Relaxed structures from a DFT study of CHCHCCH adsorbed on Rh(111)

They can include metastable forms and reference structures, such as a clean host or a free molecule. Learned potentials proposed many of the starting structures, and made any amorphous part.

A slab (C4H3Rh64), relaxed in rev-vdW-DF2 with the first 32 atoms held:
71
Lattice="10.7803 0 0 -5.3901 9.336 0 0 0 22.5" pbc="T T F"
Rh 0 1.556 6
Rh 2.695 1.556 6
Rh 5.39 1.556 6
Rh 8.085 1.556 6
Rh -1.347 3.89 6
Rh 1.347 3.89 6
Rh 4.043 3.89 6
Rh 6.738 3.89 6
Rh -2.695 6.224 6
Rh 0 6.224 6
Rh 2.695 6.224 6
Rh 5.39 6.224 6
Rh -4.043 8.558 6
Rh -1.348 8.558 6
Rh 1.348 8.558 6
Rh 4.043 8.558 6
Rh 1.347 0.778 8.2
Rh 4.043 0.778 8.2
Rh 6.738 0.778 8.2
Rh 9.433 0.778 8.2
Rh 0 3.112 8.2
Rh 2.695 3.112 8.2
Rh 5.39 3.112 8.2
Rh 8.085 3.112 8.2
Rh -1.347 5.446 8.2
Rh 1.347 5.446 8.2
Rh 4.043 5.446 8.2
Rh 6.738 5.446 8.2
Rh -2.695 7.78 8.2
Rh 0 7.78 8.2
Rh 2.695 7.78 8.2
Rh 5.39 7.78 8.2
Rh 6.72 2.321 10.345
Rh 2.688 0.001 10.37
Rh 5.382 0.007 10.372
Rh 1.345 2.339 10.363
Rh 4.046 2.339 10.38
Rh 9.419 2.342 10.366
Rh -2.699 4.694 10.355
Rh -0.005 4.678 10.366
Rh 2.696 4.668 10.375
Rh 5.391 4.67 10.357
Rh -1.358 7.007 10.376
Rh 1.34 7.005 10.377
Rh 4.052 6.991 10.391
Rh 6.736 6.996 10.377
Rh 2.685 9.329 10.362
Rh 5.384 9.334 10.36
Rh 2.643 1.546 12.534
Rh 8.089 1.532 12.53
Rh -0.018 1.567 12.521
Rh 6.824 3.825 12.501
Rh -1.343 3.897 12.536
Rh 1.33 3.899 12.532
Rh -0.035 6.234 12.541
Rh 2.663 6.234 12.529
Rh -4.062 8.598 12.525
Rh -1.363 8.57 12.53
Rh 1.316 8.581 12.539
Rh 4.011 8.574 12.531
Rh 3.993 3.887 12.606
Rh 5.377 1.567 12.703
Rh -2.715 6.209 12.679
Rh 5.339 6.289 12.669
C 5.641 4.088 14.059
C 4.936 2.89 14.212
C 6.778 6.322 14.241
C 5.778 5.393 14.667
H -3.853 7.191 14.899
H 4.448 2.523 15.124
H 5.146 5.642 15.532

A slab (C4H3Rh64), relaxed in rev-vdW-DF2 with the first 32 atoms held:
71
Lattice="10.7803 0 0 -5.3901 9.336 0 0 0 22.5" pbc="T T F"
Rh 0 1.556 6
Rh 2.695 1.556 6
Rh 5.39 1.556 6
Rh 8.085 1.556 6
Rh -1.347 3.89 6
Rh 1.347 3.89 6
Rh 4.043 3.89 6
Rh 6.738 3.89 6
Rh -2.695 6.224 6
Rh 0 6.224 6
Rh 2.695 6.224 6
Rh 5.39 6.224 6
Rh -4.043 8.558 6
Rh -1.348 8.558 6
Rh 1.348 8.558 6
Rh 4.043 8.558 6
Rh 1.347 0.778 8.2
Rh 4.043 0.778 8.2
Rh 6.738 0.778 8.2
Rh 9.433 0.778 8.2
Rh 0 3.112 8.2
Rh 2.695 3.112 8.2
Rh 5.39 3.112 8.2
Rh 8.085 3.112 8.2
Rh -1.347 5.446 8.2
Rh 1.347 5.446 8.2
Rh 4.043 5.446 8.2
Rh 6.738 5.446 8.2
Rh -2.695 7.78 8.2
Rh 0 7.78 8.2
Rh 2.695 7.78 8.2
Rh 5.39 7.78 8.2
Rh 0.003 0.006 10.376
Rh 2.683 0.006 10.371
Rh 5.383 0.005 10.358
Rh 8.086 0.007 10.363
Rh -1.343 2.341 10.378
Rh 1.347 2.331 10.367
Rh 4.039 2.342 10.357
Rh 6.734 2.342 10.363
Rh -0.01 4.656 10.369
Rh 2.676 4.655 10.393
Rh 5.381 4.672 10.374
Rh 8.08 4.674 10.363
Rh -4.048 7.012 10.368
Rh -1.352 7 10.367
Rh 1.339 6.995 10.364
Rh 4.037 7.003 10.365
Rh 5.386 1.561 12.527
Rh 8.033 1.558 12.53
Rh 4.032 3.879 12.533
Rh 6.733 3.902 12.535
Rh -2.713 6.249 12.526
Rh 2.698 6.222 12.529
Rh 5.388 6.244 12.532
Rh -0.007 6.255 12.534
Rh -1.31 8.534 12.523
Rh 4.018 8.541 12.53
Rh 1.353 8.558 12.522
Rh -0.087 1.522 12.583
Rh 2.758 1.506 12.604
Rh -1.407 3.92 12.627
Rh 1.368 3.903 12.673
Rh -4.043 8.591 12.657
C 1.826 0.663 14.183
C 0.496 2.772 14.158
C -0.153 3.988 14.21
C 0.707 1.465 14.654
H 2.35 0.038 14.925
H -0.197 4.684 15.053
H 0.077 1.101 15.477
